Relaxed structures from a DFT study of these cases:
- an O vacancy with added N near the interface of amorphous SiO2 on amorphous InGaZnO4 (model 2)
- an O vacancy near the interface of amorphous SiO2 on amorphous InGaZnO4 (model 2)

They can include metastable forms and reference structures, such as a clean host or a free molecule. Learned potentials proposed many of the starting structures, and made any amorphous part.

A periodic cell (Ga20In20NO149Si35Zn20, net moment 1 μB), relaxed in r2SCAN:
245
Lattice="11 0 0 0 11 0 0 0 26.7144" pbc="T T T"
In 8.402 5.79 0.099
O 3.519 9.044 0.149
In 10.984 9.033 0.065
Zn 9.024 1.161 0.24
O 6.987 1.453 0.157
O 7.247 3.956 0.545
Zn 10.724 3.517 0.624
O 6.704 6.911 0.735
O 6.794 9.489 0.903
Zn 5.896 0.18 0.989
O 9.739 10.546 1.002
Ga 2.54 10.51 1.099
Zn 2.654 7.552 1.234
O 9.718 7.809 1.287
Zn 2.356 2.541 1.726
O 3.95 6.231 1.68
O 4.223 0.044 1.787
O 9.536 2.408 1.795
O 1.431 9.169 1.805
O 1.019 4.058 2.026
O 1.619 0.841 2.147
O 9.075 5.326 2.095
In 8.479 9.236 2.273
Zn 10.69 6.566 2.361
Zn 10.556 0.726 2.452
In 7.889 3.435 2.597
In 5.713 6.656 2.58
O 1.481 6.825 2.927
O 3.541 3.324 2.955
In 2.825 5.233 3.18
O 6.591 2.006 3.374
O 7.46 7.644 3.444
Ga 4.557 10.256 3.455
O 6.74 5.07 3.635
Ga 1.615 8.577 3.63
O 8.919 10.83 3.552
O 3.522 8.751 3.694
In 0.046 3.6 3.804
Ga 8.482 5.982 3.838
O 6.356 10.197 3.754
Zn 4.805 2.397 4.026
Zn 1.908 0.801 4.235
O 0.166 1.626 4.254
O 9.134 4.068 4.405
O 4.423 6.253 4.402
O 10.059 6.754 4.404
O 3.843 0.623 4.474
Ga 7.344 0.682 4.458
O 0.903 10 4.605
O 1.534 4.627 5.076
Zn 6.877 8.693 5.099
Zn 10.062 0.104 5.152
Ga 5.711 5.148 5.32
Ga 3.703 7.713 5.436
O 1.776 7.763 5.535
O 4.538 3.649 5.615
O 8.626 1.375 5.675
O 5.005 9.018 5.953
Ga 2.741 3.608 6.142
In 0.202 6.323 6.122
O 6.644 6.761 6.084
O 8.279 9.585 6.112
O 6.161 0.962 6.214
O 2.389 1.782 6.311
O 7.015 4.239 6.389
Ga 1.063 9.449 6.448
In 4.273 0.074 6.491
In 9.035 3.282 6.459
O 10.957 10.94 6.915
O 9.507 5.337 7.048
O 3.993 6.65 7
Zn 6.13 2.696 7.214
O 2.663 9.865 7.247
Zn 7.855 0.413 7.307
Ga 7.736 5.839 7.276
Ga 0.876 1.437 7.387
O 10.926 3.013 7.376
O 10.834 8.312 7.443
Zn 5.576 7.755 7.457
Ga 9.022 8.849 7.588
O 2.692 4.118 7.932
O 1.077 6.129 8.129
O 8.012 2.291 8.17
Ga 2.972 6.024 8.356
O 8.184 7.415 8.389
O 4.426 0.555 8.56
Zn 0.634 4.276 8.676
O 8.34 10.132 8.8
Zn 3.293 2.456 8.876
O 5.302 3.054 8.926
O 7.156 5.257 8.986
O 1.636 1.38 9.067
O 5.392 8.669 9.058
In 3.529 9.662 9.139
Ga 0.607 7.769 9.22
O 2.544 7.713 9.552
Ga 5.658 4.639 9.798
O 4.176 5.761 9.779
Ga 8.698 6.074 9.824
Ga 8.591 2.684 9.863
O 0.429 9.506 10.069
Zn 9.786 10.558 10.062
O 9.94 1.475 10.191
O 10.308 6.976 10.243
In 5.321 1.275 10.339
In 7.036 8.864 10.27
O 9.195 4.349 10.444
Ga 0.688 2.014 10.506
O 0.938 3.832 10.575
O 3.627 2.393 10.857
O 3.468 10.491 11.032
O 7.273 2.112 11.117
Ga 3.686 7.06 11.138
O 7.838 7.034 11.186
O 6.071 10.551 11.276
O 8.692 9.666 11.546
In 1.548 10.096 11.717
N 5.645 4.525 11.754
Zn 10.655 4.696 11.792
Ga 3.705 3.855 11.868
O 5.302 7.819 11.88
O 0.938 1.108 12.076
In 9.634 7.88 12.233
O 3.16 5.625 12.272
O 2.692 8.216 12.29
In 7.532 0.276 12.511
Zn 7.028 3.326 12.688
In 4.395 9.617 12.739
In 6.661 6.338 12.784
O 10.795 6.272 12.86
Zn 1.413 7.114 13.223
O 0.331 9.04 13.326
O 6.151 1.864 13.513
O 2.948 3.358 13.486
O 8.093 4.699 13.525
O 10.433 3.496 13.595
O 8.947 0.73 13.825
In 1.113 2.195 13.782
O 8.149 7.53 13.839
O 2.477 10.489 13.764
O 5.673 10.486 14.138
In 3.424 5.157 14.368
O 5.299 6.233 14.459
Si 1.164 9.891 14.475
Si 9.25 4.098 14.553
Si 5.632 0.989 14.779
O 0.184 0.109 14.938
O 2.131 6.574 15.131
Si 9.548 10.996 15.101
O 4.175 1.461 15.309
Si 8.191 8.109 15.349
O 8.999 9.494 15.271
O 8.383 3.021 15.414
O 4.056 8.255 15.643
O 1.683 2.551 15.666
O 9.882 5.045 15.733
Si 5.334 7.258 15.746
O 6.634 8.175 15.831
O 1.484 9.008 15.788
O 6.643 1.16 16.047
Si 3.193 2.43 16.13
Si 2.54 7.836 16.093
O 3.929 3.991 16.182
O 9.22 0.767 16.478
Si 8.04 1.863 16.482
O 8.904 7.26 16.509
O 5.118 6.243 16.996
Si 9.43 5.85 17.072
Si 4.686 4.756 17.458
O 3.134 1.977 17.665
O 2.569 7.56 17.666
O 5.951 3.898 17.884
O 8.267 5.079 17.895
O 8.023 2.438 17.991
O 10.585 6.176 18.161
O 0.735 0.801 18.409
Si 7.442 3.841 18.521
O 3.649 4.838 18.666
Si 2.001 1.793 18.79
Si 2.587 7.936 19.241
O 1.381 3.207 19.265
O 9.866 9.785 19.258
O 3.008 9.469 19.507
Si 10.847 0.066 19.566
Si 10.861 6.559 19.722
O 1.133 7.547 19.803
O 2.884 1.106 19.966
O 3.653 7.043 20.044
O 7.403 3.879 20.132
Si 3.804 5.45 20.169
O 9.914 1.146 20.356
O 9.681 7.434 20.428
O 0.126 5.164 20.522
Si 2.556 10.637 20.547
Si 9.284 8.998 20.603
O 0.958 10.53 20.633
Si 1.254 4 20.671
O 5.269 5.226 20.733
O 2.657 4.735 21.044
O 7.691 9.058 20.961
Si 6.513 4.442 21.372
Si 9.385 0.598 21.798
O 0.978 2.869 21.792
O 9.817 9.986 21.835
O 7.763 0.546 21.894
O 3.186 10.543 22.001
O 5.892 3.234 22.247
Si 7.23 10.02 22.219
O 7.348 5.474 22.259
O 5.638 9.885 22.309
O 10.03 1.523 22.949
Si 4.404 10.626 23.035
Si 0.456 2.267 23.191
O 4.905 1.107 23.421
O 9.62 4.99 23.408
O 8.815 7.411 23.366
Si 8.263 5.885 23.526
Si 5.329 2.642 23.624
O 7.833 9.736 23.706
O 1.378 1.216 24.03
O 3.969 3.377 24.181
O 0.473 3.483 24.238
O 0.939 6.009 24.278
Si 8.866 8.675 24.382
O 3.883 9.917 24.378
Si 10.777 4.899 24.507
O 6.481 2.845 24.758
O 3.216 7.351 24.801
O 10.303 9.185 24.837
O 7.559 5.645 24.93
Si 2.055 6.379 25.392
O 5.581 8.33 25.449
Si 3.998 8.66 25.376
Si 1.209 1.269 25.659
Si 3.47 3.528 25.713
O 8.157 8.194 25.788
O 2.753 4.962 25.91
O 10.235 4.914 26.056
O 10.791 1.835 26.205
O 2.389 2.363 26.247
O 1.535 10.807 26.259
Si 6.377 2.918 26.38
Si 6.736 8.259 26.547
O 1.296 7.153 26.59
O 4.768 3.183 26.667

A periodic cell (Ga20In20NO149Si35Zn20, charge +3), relaxed in r2SCAN:
245
Lattice="11 0 0 0 11 0 0 0 26.7144" pbc="T T T"
In 10.977 8.963 0.005
In 8.41 5.769 0.106
O 3.508 9.036 0.097
Zn 9.011 1.077 0.189
O 6.991 1.428 0.167
Zn 10.711 3.451 0.567
O 7.23 3.933 0.583
O 6.722 6.905 0.744
Zn 5.853 0.151 0.942
O 6.731 9.449 0.939
Ga 2.522 10.459 1.05
O 9.717 10.46 0.982
Zn 2.678 7.537 1.185
O 9.721 7.707 1.237
Zn 2.341 2.499 1.631
O 3.924 6.227 1.731
O 1.474 9.095 1.82
O 4.191 10.994 1.8
O 9.57 2.358 1.856
O 1.006 4.03 1.982
O 1.564 0.797 2.103
O 9.073 5.261 2.121
In 8.465 9.115 2.213
Zn 10.707 6.449 2.28
Zn 10.516 0.618 2.4
In 7.85 3.357 2.577
In 5.711 6.622 2.566
O 3.481 3.253 2.93
O 1.417 6.734 3.022
In 2.79 5.165 3.168
O 6.542 1.904 3.346
O 7.43 7.58 3.477
Ga 4.48 10.196 3.454
O 8.864 10.699 3.524
O 6.708 5.008 3.624
Ga 1.599 8.486 3.635
In 10.975 3.439 3.667
Ga 8.462 5.921 3.821
O 3.48 8.701 3.865
O 6.24 10.061 3.88
Zn 4.739 2.293 3.951
Zn 1.839 0.634 4.094
O 0.167 1.529 4.332
Ga 7.299 0.542 4.366
O 9.125 3.972 4.407
O 3.728 0.555 4.492
O 4.348 6.182 4.476
O 9.978 6.709 4.481
O 0.818 9.867 4.609
Zn 10.019 0.016 5.119
O 1.48 4.473 5.093
Zn 6.79 8.573 5.171
Ga 5.679 5.075 5.274
O 8.523 1.228 5.621
O 4.53 3.546 5.585
Ga 3.656 7.607 5.566
O 1.72 7.664 5.662
In 0.22 6.122 6.01
O 6.556 6.659 6.141
O 6.047 0.821 6.206
Ga 2.736 3.545 6.17
O 4.942 8.882 6.236
O 8.171 9.5 6.204
O 7.012 4.146 6.337
In 8.998 3.099 6.377
Ga 0.954 9.338 6.457
In 4.174 10.974 6.503
O 2.506 1.721 6.622
Zn 6.021 2.601 6.938
O 10.888 10.87 6.907
O 9.474 5.143 7.119
Zn 7.711 0.267 7.249
O 3.9 6.533 7.184
Ga 7.687 5.688 7.251
O 2.522 9.854 7.283
Ga 0.844 1.312 7.438
O 10.804 2.823 7.515
O 10.734 8.328 7.609
Zn 5.514 7.555 7.65
Ga 8.906 8.756 7.666
O 2.72 4.04 7.95
O 7.934 2.126 8.106
O 0.882 5.994 8.105
Ga 2.731 5.871 8.402
O 8.082 7.262 8.361
Zn 10.818 4.43 8.604
O 4.444 0.277 8.707
Zn 3.218 2.235 8.703
O 5.221 2.884 8.669
O 8.112 9.983 8.908
O 6.883 5.239 9
In 3.41 9.506 9.094
O 1.6 1.138 9.171
Ga 0.457 7.635 9.233
Ga 5.32 4.471 9.53
O 2.35 7.593 9.532
O 5.077 8.139 9.489
Ga 8.572 2.564 9.737
Ga 8.467 6.062 9.831
O 9.283 4.29 10.113
O 3.732 5.418 10.081
Zn 9.565 10.538 10.105
In 5.44 1.383 10.217
O 9.935 1.42 10.217
O 10.2 6.747 10.23
Ga 0.643 2.017 10.443
In 6.802 8.908 10.483
O 0.065 9.269 10.479
O 1.002 3.856 10.638
O 3.735 2.549 10.736
O 7.342 2.047 11.054
Ga 3.793 7.415 11.057
Ga 2.818 4.063 11.19
O 7.768 7.058 11.24
O 3.241 9.428 11.22
O 5.837 10.695 11.395
N 5.911 4.4 11.453
O 8.475 9.732 11.629
Zn 10.586 4.897 11.684
In 1.412 10.226 11.751
O 1.111 1.255 12.056
O 5.346 5.281 12.113
In 9.702 8.035 12.069
O 5.399 8.04 12.178
O 2.927 6.754 12.544
In 7.477 0.37 12.615
Zn 7.264 3.414 12.601
O 10.691 6.402 12.834
O 2.657 4.003 13.007
In 4.524 9.807 12.961
In 6.879 6.705 13.123
O 8.131 4.936 13.44
O 0.584 9.052 13.403
O 6.321 2.075 13.529
O 10.386 3.699 13.489
Zn 1.261 7.105 13.525
O 9.127 0.81 13.686
In 1.107 2.529 13.665
O 2.663 10.49 13.711
O 8.41 7.835 13.923
In 3.546 5.461 14.18
O 5.862 10.736 14.232
Si 9.275 4.352 14.516
Si 1.353 9.999 14.539
O 5.434 6.391 14.607
O 0.372 0.262 14.835
Si 5.78 1.27 14.835
Si 9.719 0.224 15.047
O 4.284 1.756 15.214
O 8.379 3.273 15.325
O 2.215 6.708 15.252
O 1.874 2.983 15.413
O 9.141 9.771 15.418
Si 8.373 8.369 15.463
O 9.915 5.275 15.693
O 4.168 8.403 15.716
Si 5.464 7.433 15.892
O 6.779 8.344 15.85
O 1.656 9.196 15.884
O 6.775 1.401 16.1
Si 3.294 2.722 16.064
O 4.063 4.243 16.11
Si 2.656 7.965 16.21
O 9.442 1.138 16.335
Si 8.185 2.133 16.458
O 9.083 7.493 16.59
Si 9.521 6.029 17.106
O 5.263 6.443 17.142
O 3.063 2.137 17.519
Si 4.788 4.925 17.471
O 2.679 7.674 17.761
O 6.044 4.029 17.865
O 8.303 5.305 17.884
O 8.216 2.688 17.959
O 10.711 6.234 18.172
O 0.753 0.865 18.347
Si 7.532 4.032 18.531
O 3.699 4.927 18.633
Si 2.008 1.874 18.715
O 1.377 3.261 19.241
O 9.944 9.827 19.219
Si 2.668 8.001 19.357
Si 10.887 0.137 19.535
O 3.101 9.522 19.623
O 2.968 1.176 19.812
Si 10.934 6.612 19.755
O 1.201 7.601 19.87
O 7.492 3.993 20.135
O 3.717 7.066 20.125
Si 3.836 5.466 20.176
O 9.913 1.196 20.303
O 9.724 7.48 20.401
O 0.158 5.207 20.545
Si 2.619 10.775 20.538
Si 9.327 9.046 20.556
O 1.019 10.677 20.613
Si 1.27 4.026 20.667
O 5.292 5.179 20.72
O 7.728 9.092 20.892
O 2.685 4.736 21.023
Si 6.548 4.451 21.386
Si 9.382 0.636 21.743
O 7.762 0.568 21.835
O 1.001 2.887 21.783
O 9.848 10.035 21.787
O 3.232 10.814 22.003
Si 7.233 10.038 22.147
O 5.966 3.203 22.242
O 5.636 9.896 22.228
O 7.308 5.506 22.307
O 10.014 1.555 22.907
Si 4.456 10.66 23.018
Si 0.448 2.265 23.16
O 9.582 4.969 23.433
O 8.825 7.413 23.384
O 5.06 1.065 23.536
Si 5.406 2.629 23.629
Si 8.249 5.902 23.552
O 7.824 9.748 23.642
O 1.348 1.19 24.004
O 4.008 3.328 24.161
O 0.454 3.452 24.248
O 0.917 5.979 24.284
O 3.879 9.866 24.296
Si 8.845 8.706 24.354
Si 10.756 4.868 24.505
O 6.535 2.9 24.778
O 3.199 7.312 24.792
O 10.287 9.218 24.811
O 7.55 5.691 24.968
Si 3.986 8.634 25.316
Si 2.052 6.325 25.377
O 5.563 8.293 25.438
Si 1.182 1.22 25.621
Si 3.477 3.476 25.678
O 8.141 8.279 25.789
O 2.76 4.91 25.895
O 10.227 4.88 26.069
O 10.765 1.772 26.206
O 2.375 2.312 26.224
O 1.5 10.758 26.236
Si 6.378 2.9 26.386
Si 6.716 8.246 26.53
O 1.3 7.092 26.601
O 4.758 3.12 26.664

A periodic cell (Ga20In20NO149Si35Zn20, charge +2, net moment 1 μB), relaxed in r2SCAN:
245
Lattice="11 0 0 0 11 0 0 0 26.7144" pbc="T T T"
In 10.979 8.973 0.027
In 8.399 5.782 0.109
O 3.506 9.033 0.107
Zn 9.009 1.098 0.204
O 6.983 1.436 0.155
Zn 10.702 3.468 0.585
O 7.225 3.941 0.568
O 6.703 6.91 0.749
O 6.735 9.464 0.934
Zn 5.856 0.168 0.953
O 9.719 10.476 0.982
Ga 2.522 10.468 1.054
Zn 2.666 7.531 1.198
O 9.714 7.724 1.256
Zn 2.338 2.509 1.658
O 3.925 6.22 1.724
O 4.191 0.006 1.791
O 9.541 2.366 1.831
O 1.459 9.111 1.809
O 0.993 4.026 2.001
O 1.568 0.805 2.102
O 9.049 5.276 2.119
In 8.461 9.139 2.223
Zn 10.681 6.474 2.329
Zn 10.512 0.647 2.409
In 7.843 3.378 2.576
In 5.698 6.63 2.584
O 3.491 3.271 2.938
O 1.431 6.755 2.981
In 2.789 5.178 3.18
O 6.532 1.93 3.337
O 7.426 7.597 3.475
Ga 4.482 10.217 3.451
O 8.853 10.738 3.51
O 6.699 5.023 3.647
Ga 1.602 8.5 3.626
In 10.981 3.475 3.715
Ga 8.446 5.93 3.832
O 3.486 8.712 3.82
O 6.246 10.102 3.87
Zn 4.745 2.331 3.994
Zn 1.835 0.656 4.105
O 0.147 1.537 4.304
Ga 7.293 0.585 4.374
O 9.103 3.986 4.401
O 9.996 6.7 4.449
O 3.731 0.579 4.478
O 4.357 6.204 4.467
O 0.823 9.888 4.589
Zn 9.989 0.015 5.116
O 1.474 4.509 5.082
Zn 6.792 8.604 5.162
Ga 5.666 5.095 5.312
Ga 3.654 7.631 5.546
O 8.518 1.259 5.624
O 4.51 3.574 5.606
O 1.724 7.681 5.618
In 0.198 6.169 6.05
O 6.566 6.7 6.149
O 6.04 0.904 6.235
Ga 2.712 3.558 6.168
O 4.938 8.92 6.175
O 8.2 9.528 6.151
In 8.972 3.142 6.387
O 6.982 4.191 6.389
Ga 0.967 9.359 6.435
In 4.179 0.026 6.493
O 2.463 1.727 6.567
O 10.866 10.864 6.881
Zn 6.034 2.65 7.113
O 9.479 5.176 7.1
O 3.904 6.537 7.151
O 2.543 9.864 7.243
Zn 7.709 0.319 7.263
Ga 7.697 5.738 7.275
Ga 0.801 1.329 7.401
O 10.816 2.869 7.435
Zn 5.502 7.607 7.607
O 10.764 8.312 7.553
Ga 8.943 8.802 7.621
O 2.676 4.031 7.946
O 7.933 2.206 8.103
O 0.901 6.012 8.116
O 8.183 7.293 8.341
Ga 2.758 5.863 8.392
Zn 10.873 4.411 8.625
O 4.417 0.386 8.687
Zn 3.174 2.216 8.683
O 5.201 3.014 8.823
O 8.145 10.039 8.841
O 1.51 1.099 9.117
O 6.934 5.327 9.057
In 3.428 9.583 9.07
Ga 0.488 7.678 9.229
O 5.131 8.266 9.379
O 2.4 7.619 9.492
Ga 5.424 4.597 9.677
Ga 8.511 2.627 9.781
Ga 8.557 6.122 9.828
Zn 9.61 10.583 10.04
O 9.311 4.336 10.09
O 3.752 5.438 10.085
O 9.9 1.48 10.206
In 5.322 1.47 10.339
O 10.286 6.781 10.285
Ga 0.641 2.016 10.428
In 6.823 8.977 10.45
O 0.117 9.325 10.357
O 0.99 3.865 10.592
O 3.427 2.328 10.696
O 7.254 2.048 10.993
Ga 3.738 7.453 11.013
Ga 2.851 3.994 11.163
O 7.83 7.15 11.191
O 3.241 9.464 11.173
O 5.837 10.722 11.426
O 5.363 4.101 11.556
O 8.525 9.796 11.565
Zn 10.612 4.908 11.683
In 1.407 10.228 11.713
O 5.349 8.021 12.043
O 1.005 1.221 12.055
In 9.685 8.061 12.139
In 7.564 0.521 12.47
O 2.924 6.738 12.488
N 5.581 4.84 12.645
O 10.634 6.37 12.909
In 4.541 9.779 12.92
O 2.566 4.009 12.964
In 6.81 6.658 12.964
O 0.56 8.991 13.319
O 10.404 3.654 13.52
Zn 1.286 6.969 13.522
O 6.266 1.917 13.605
In 1.145 2.516 13.635
O 9.101 0.746 13.739
Zn 6.88 3.646 13.71
O 8.186 5.035 13.692
O 2.645 10.415 13.672
O 8.252 7.922 13.861
In 3.753 5.407 14.003
O 5.804 10.559 14.326
Si 1.334 9.903 14.486
Si 9.367 4.31 14.591
O 5.498 6.524 14.619
O 0.373 0.162 14.838
Si 5.758 1.061 14.914
Si 9.732 0.144 15.066
O 2.367 6.606 15.18
O 4.293 1.618 15.311
O 8.33 3.207 15.311
O 1.899 2.853 15.414
Si 8.349 8.322 15.436
O 9.191 9.689 15.479
O 4.189 8.421 15.837
O 1.627 9.045 15.799
O 10.071 5.03 15.861
Si 5.5 7.464 15.948
O 6.827 8.358 16.03
O 6.8 1.283 16.139
Si 3.317 2.658 16.078
O 4.124 4.158 16.082
Si 2.681 7.87 16.172
O 9.476 1.093 16.345
O 9.13 7.313 16.403
Si 8.194 2.046 16.475
Si 9.569 5.95 17.127
O 5.278 6.394 17.142
Si 4.807 4.874 17.437
O 3.073 2.152 17.564
O 2.586 7.591 17.734
O 6.072 3.987 17.848
O 8.334 5.268 17.922
O 8.238 2.646 17.957
O 10.705 6.272 18.219
O 0.748 0.86 18.36
Si 7.547 3.99 18.532
O 3.722 4.869 18.609
Si 2.003 1.871 18.732
O 9.921 9.824 19.239
O 1.36 3.253 19.261
Si 2.655 7.972 19.31
Si 10.883 0.125 19.541
O 3.089 9.503 19.555
O 2.949 1.158 19.837
Si 10.94 6.622 19.799
O 1.215 7.6 19.918
O 7.49 3.942 20.138
Si 3.855 5.452 20.131
O 3.734 7.051 20.056
O 9.926 1.192 20.321
O 9.735 7.487 20.459
Si 2.614 10.729 20.512
O 0.165 5.209 20.576
Si 9.329 9.05 20.59
O 1.014 10.63 20.602
Si 1.282 4.032 20.678
O 5.311 5.186 20.694
O 7.731 9.097 20.928
O 2.705 4.742 21.001
Si 6.546 4.439 21.375
Si 9.393 0.644 21.763
O 1.026 2.899 21.804
O 9.854 10.043 21.814
O 7.772 0.576 21.862
O 3.23 10.724 21.976
O 5.936 3.209 22.235
Si 7.244 10.047 22.181
O 7.318 5.486 22.297
O 5.649 9.898 22.262
O 10.025 1.571 22.918
Si 4.439 10.649 23.016
Si 0.461 2.28 23.175
O 9.587 4.978 23.435
O 8.802 7.414 23.386
O 5.002 1.08 23.503
Si 5.375 2.636 23.622
Si 8.244 5.895 23.55
O 7.837 9.759 23.674
O 1.359 1.203 24.014
O 3.989 3.347 24.164
O 0.46 3.467 24.26
O 0.917 5.992 24.281
O 3.871 9.877 24.31
Si 8.847 8.695 24.372
Si 10.757 4.882 24.514
O 6.513 2.888 24.765
O 3.204 7.319 24.788
O 10.293 9.19 24.825
O 7.543 5.677 24.963
Si 3.984 8.641 25.327
Si 2.05 6.341 25.377
O 5.565 8.309 25.438
Si 1.186 1.235 25.633
Si 3.468 3.492 25.686
O 8.138 8.256 25.799
O 2.753 4.926 25.899
O 10.223 4.896 26.073
O 10.768 1.787 26.208
O 2.375 2.328 26.233
O 1.507 10.77 26.235
Si 6.372 2.907 26.377
Si 6.71 8.252 26.54
O 1.298 7.11 26.593
O 4.755 3.138 26.66

A periodic cell (Ga20In20NO149Si35Zn20, charge +1), relaxed in r2SCAN:
245
Lattice="11 0 0 0 11 0 0 0 26.7144" pbc="T T T"
In 10.961 8.999 0.045
In 8.383 5.758 0.093
O 3.504 9.043 0.126
Zn 8.989 1.123 0.209
O 6.954 1.431 0.155
Zn 10.691 3.476 0.614
O 7.212 3.938 0.561
O 6.71 6.9 0.749
Zn 5.84 0.147 0.941
O 6.745 9.461 0.919
O 9.704 10.509 0.989
Ga 2.51 10.493 1.063
Zn 2.648 7.547 1.213
O 9.705 7.769 1.284
Zn 2.323 2.542 1.681
O 3.927 6.228 1.693
O 4.177 0.042 1.782
O 9.499 2.373 1.795
O 1.42 9.147 1.792
O 0.971 4.053 2.028
O 1.562 0.835 2.106
O 9.037 5.3 2.109
In 8.456 9.189 2.247
Zn 10.679 6.497 2.323
Zn 10.505 0.703 2.418
In 7.854 3.41 2.59
In 5.696 6.641 2.579
O 1.442 6.796 2.946
O 3.481 3.307 2.954
In 2.803 5.222 3.185
O 6.537 1.999 3.383
O 7.421 7.63 3.476
Ga 4.486 10.262 3.45
O 8.861 10.794 3.53
Ga 1.565 8.553 3.611
O 6.711 5.056 3.668
O 3.463 8.756 3.734
In 0.027 3.573 3.808
Ga 8.447 5.966 3.834
O 6.269 10.169 3.799
Zn 4.747 2.394 4.026
Zn 1.846 0.73 4.121
O 0.149 1.605 4.288
Ga 7.292 0.639 4.404
O 9.105 4.024 4.409
O 4.392 6.258 4.414
O 10.015 6.717 4.423
O 3.747 0.627 4.474
O 0.822 9.97 4.572
Zn 10.011 0.086 5.121
O 1.499 4.599 5.119
Zn 6.782 8.658 5.126
Ga 5.674 5.155 5.339
Ga 3.641 7.703 5.454
O 1.706 7.763 5.55
O 4.51 3.648 5.627
O 8.533 1.3 5.657
O 4.937 8.993 6.026
In 0.18 6.291 6.093
O 8.178 9.538 6.147
O 6.063 0.954 6.24
Ga 2.725 3.64 6.228
O 6.579 6.712 6.19
In 8.945 3.2 6.406
O 6.972 4.218 6.436
Ga 0.981 9.434 6.423
In 4.187 0.084 6.493
O 2.448 1.803 6.523
O 10.89 10.93 6.886
O 3.87 6.631 7.015
O 9.474 5.246 7.112
Zn 6.021 2.683 7.177
O 2.568 9.904 7.23
Zn 7.74 0.35 7.284
Ga 0.813 1.411 7.39
O 10.811 2.942 7.39
Ga 7.679 5.751 7.369
Zn 5.463 7.701 7.518
O 10.753 8.318 7.463
Ga 8.923 8.791 7.607
O 2.703 4.114 8.011
O 0.936 6.082 8.133
O 7.934 2.245 8.163
Ga 2.837 5.986 8.378
O 8.154 7.314 8.417
O 4.405 0.484 8.643
Zn 10.942 4.468 8.572
Zn 3.183 2.285 8.789
O 8.241 10.088 8.815
O 5.162 3.074 8.883
O 1.488 1.271 9.107
O 5.311 8.597 9.15
In 3.464 9.647 9.081
O 7.144 5.126 9.178
Ga 0.534 7.81 9.206
O 2.419 7.714 9.45
Ga 5.463 4.675 9.731
Ga 8.548 2.755 9.811
O 4.165 5.955 9.756
Ga 8.68 6.139 9.886
Zn 9.728 10.589 9.976
O 9.544 4.383 10.116
O 0.372 9.568 10.076
In 5.428 1.465 10.31
O 9.858 1.518 10.291
O 10.287 7.048 10.307
In 6.924 8.939 10.396
Ga 0.615 2.019 10.518
O 3.471 1.94 10.839
O 1.197 3.776 10.822
Ga 3.743 7.361 11.003
O 7.282 2.265 11.093
O 7.827 7.086 11.236
O 3.302 9.453 11.174
O 6.007 10.719 11.372
O 4.881 4.106 11.474
O 8.656 9.75 11.526
Ga 2.99 3.516 11.577
In 1.46 10.215 11.706
Zn 10.759 4.746 11.84
O 5.348 7.984 11.939
O 0.967 1.171 12.125
In 9.618 7.968 12.268
In 7.734 0.541 12.364
O 2.863 6.574 12.4
N 5.413 4.751 12.699
In 4.609 9.78 12.83
O 10.635 6.286 12.934
In 6.704 6.518 12.926
Zn 6.783 3.501 13.258
O 2.558 3.752 13.3
O 0.537 8.942 13.271
Zn 1.3 6.916 13.482
O 6.359 1.713 13.573
O 10.37 3.551 13.562
O 8.135 4.892 13.601
O 9.174 0.709 13.739
O 2.639 10.329 13.664
In 1.017 2.312 13.853
O 8.155 7.804 13.896
In 3.767 5.361 14.005
O 5.665 10.432 14.414
Si 1.324 9.826 14.462
Si 9.257 4.207 14.575
O 5.454 6.596 14.614
O 0.372 0.088 14.861
Si 5.751 0.965 14.897
Si 9.723 0.065 15.08
O 2.377 6.577 15.15
O 4.32 1.644 15.259
O 8.305 3.1 15.334
O 9.174 9.598 15.417
Si 8.288 8.254 15.454
O 1.802 2.59 15.639
O 9.973 4.99 15.817
O 1.571 8.967 15.783
Si 5.466 7.462 15.979
O 4.148 8.407 15.951
O 6.778 1.153 16.145
Si 3.312 2.58 16.113
O 4.032 4.124 16.107
O 6.796 8.352 16.103
Si 2.646 7.817 16.178
O 9.44 0.983 16.373
O 9.077 7.273 16.443
Si 8.152 1.952 16.474
Si 9.514 5.882 17.109
O 5.264 6.335 17.133
Si 4.767 4.826 17.431
O 3.215 2.075 17.633
O 2.493 7.507 17.734
O 6.021 3.92 17.842
O 8.296 5.186 17.92
O 8.176 2.552 17.965
O 10.66 6.198 18.202
O 0.805 0.816 18.371
Si 7.498 3.91 18.514
O 3.707 4.846 18.629
Si 2.073 1.821 18.744
O 9.937 9.794 19.231
O 1.414 3.207 19.252
Si 2.602 7.925 19.295
Si 10.903 0.096 19.533
O 3.032 9.462 19.521
Si 10.902 6.564 19.774
O 2.966 1.109 19.897
O 1.171 7.546 19.923
O 7.444 3.89 20.126
Si 3.842 5.442 20.138
O 3.701 7.039 20.054
O 9.937 1.163 20.305
O 9.702 7.446 20.434
O 0.146 5.15 20.549
Si 2.602 10.668 20.523
Si 9.325 9.018 20.573
O 1.002 10.598 20.626
Si 1.289 3.996 20.66
O 5.298 5.203 20.713
O 7.727 9.081 20.916
O 2.692 4.732 21.014
Si 6.533 4.428 21.364
Si 9.405 0.617 21.749
O 1.031 2.864 21.788
O 9.847 10.01 21.805
O 7.783 0.56 21.854
O 3.216 10.602 21.988
O 5.913 3.216 22.241
Si 7.254 10.032 22.175
O 7.338 5.468 22.269
O 5.66 9.89 22.271
O 10.037 1.544 22.906
Si 4.436 10.625 23.017
Si 0.467 2.265 23.166
O 9.592 4.965 23.427
O 8.809 7.399 23.376
O 4.954 1.087 23.457
Si 8.247 5.879 23.533
Si 5.344 2.635 23.618
O 7.844 9.742 23.669
O 1.365 1.201 24.019
O 3.966 3.351 24.169
O 0.467 3.466 24.237
O 0.909 5.995 24.285
O 3.9 9.89 24.345
Si 8.853 8.678 24.367
Si 10.758 4.874 24.51
O 6.481 2.866 24.766
O 3.187 7.337 24.796
O 10.294 9.179 24.828
O 7.535 5.657 24.94
Si 2.035 6.357 25.386
Si 3.984 8.643 25.351
O 5.559 8.285 25.452
Si 1.179 1.25 25.639
Si 3.451 3.505 25.693
O 8.139 8.227 25.787
O 2.741 4.941 25.901
O 10.218 4.885 26.066
O 10.759 1.805 26.2
O 2.359 2.348 26.241
O 1.504 10.786 26.238
Si 6.35 2.902 26.381
Si 6.718 8.24 26.541
O 1.281 7.123 26.599
O 4.738 3.154 26.665
